Relaxed structures: CdTe/InAs0.125Sb0.875 on InSb(110)

Each layer is strained to the substrate's lattice, and an alloy is one quasirandom cell.

A superlattice of the two layers (As4Cd32In32Sb28Te32), relaxed in r2SCAN:
128
Lattice="9.2306 0 0 0 13.054 0 0 0 36.6671" pbc="T T T"
Cd 0.005 13.05 1.047
Cd 4.608 0.003 1.09
Te 2.311 4.847 1.121
Cd 0.001 6.517 1.13
Cd 4.612 6.539 1.102
Te 6.92 11.36 1.118
Te 6.917 4.851 1.181
Te 2.309 11.364 1.169
Te 9.228 1.536 3.438
Cd 2.306 3.169 3.429
Te 4.616 1.542 3.47
Cd 6.923 3.171 3.471
Te 4.619 8.084 3.475
Te 9.226 8.085 3.484
Cd 2.307 9.703 3.477
Cd 6.923 9.721 3.452
Te 2.307 4.817 5.734
Te 6.924 4.823 5.762
Cd 0.001 6.455 5.788
Cd 4.614 6.455 5.782
Te 2.306 11.357 5.766
Te 6.924 11.357 5.756
Cd 0 12.992 5.773
Cd 4.615 12.986 5.787
Te 0.001 1.567 8.084
Te 4.614 1.57 8.085
Cd 2.307 3.203 8.063
Cd 6.924 3.198 8.074
Te 0 8.094 8.086
Te 4.615 8.092 8.085
Cd 2.307 9.727 8.075
Cd 6.923 9.728 8.07
Te 2.307 4.825 10.381
Te 6.924 4.829 10.38
Cd 0.001 6.459 10.39
Cd 4.615 6.46 10.394
Te 2.307 11.361 10.381
Te 6.925 11.36 10.381
Cd 0.001 12.997 10.403
Cd 4.615 12.991 10.391
Te 0.002 1.559 12.731
Te 4.614 1.564 12.703
Cd 2.308 3.199 12.694
Cd 6.924 3.193 12.68
Te 0.001 8.087 12.7
Te 4.615 8.088 12.709
Cd 2.307 9.719 12.676
Cd 6.924 9.72 12.681
Te 2.313 4.813 15.018
Te 6.92 4.82 14.986
Cd 0.002 6.439 14.994
Cd 4.615 6.457 15.018
Te 2.31 11.334 14.99
Te 6.922 11.333 15
Cd 0.001 12.96 15.032
Cd 4.616 12.962 14.991
Te 4.619 1.569 17.293
Cd 6.926 3.248 17.339
Te 4.621 8.116 17.34
Te 9.227 8.119 17.289
Te 9.229 1.566 17.353
Cd 2.306 3.24 17.381
Cd 2.302 9.801 17.373
Cd 6.931 9.821 17.399
Sb 2.286 4.889 19.621
Sb 6.945 4.888 19.573
Sb 2.282 11.501 19.578
Sb 6.951 11.501 19.627
In 4.61 0.008 19.704
In 0 6.516 19.657
In 4.616 6.467 19.696
In 0.01 0.1 19.834
As 0.024 1.764 21.93
Sb 4.601 1.771 21.897
In 7.026 3.271 21.884
Sb 0.02 8.223 21.887
Sb 4.595 8.218 21.893
In 6.922 9.837 21.902
In 2.309 9.878 21.863
In 2.217 3.357 21.995
In 0 0.149 24.069
In 4.617 0.068 24.138
Sb 6.935 4.96 24.143
In 0.097 6.509 24.142
In 4.512 6.488 24.134
Sb 2.29 11.528 24.142
As 2.289 4.949 24.161
Sb 6.942 11.526 24.152
In 2.301 3.406 26.346
Sb 0.016 1.736 26.416
Sb 4.595 1.736 26.409
In 6.924 3.329 26.43
Sb 0.016 8.214 26.401
Sb 4.599 8.211 26.403
In 2.295 9.878 26.434
In 6.935 9.853 26.425
In 4.604 0.086 28.705
Sb 6.938 4.948 28.731
Sb 2.291 4.95 28.72
In 0.001 6.593 28.699
In 4.612 6.567 28.707
Sb 2.289 11.529 28.727
Sb 6.941 11.524 28.726
In 0.012 0.167 28.79
As 0.02 1.745 30.966
Sb 4.604 1.742 30.988
In 7.022 3.25 30.996
Sb 0.014 8.213 30.997
Sb 4.598 8.21 30.987
In 6.92 9.834 31.003
In 2.308 9.859 30.993
In 2.218 3.325 31.055
In -0.001 0.182 33.132
As 2.286 4.953 33.208
Sb 6.937 4.968 33.241
In 4.51 6.487 33.227
Sb 6.946 11.55 33.236
Sb 2.285 11.554 33.243
In 4.617 0.09 33.262
In 0.098 6.521 33.262
In 2.304 3.345 35.334
In 6.932 9.743 35.401
In 2.298 9.792 35.444
Sb 0.023 1.7 35.503
In 6.921 3.258 35.464
Sb 4.593 8.159 35.51
Sb 4.587 1.705 35.558
Sb 0.021 8.154 35.557
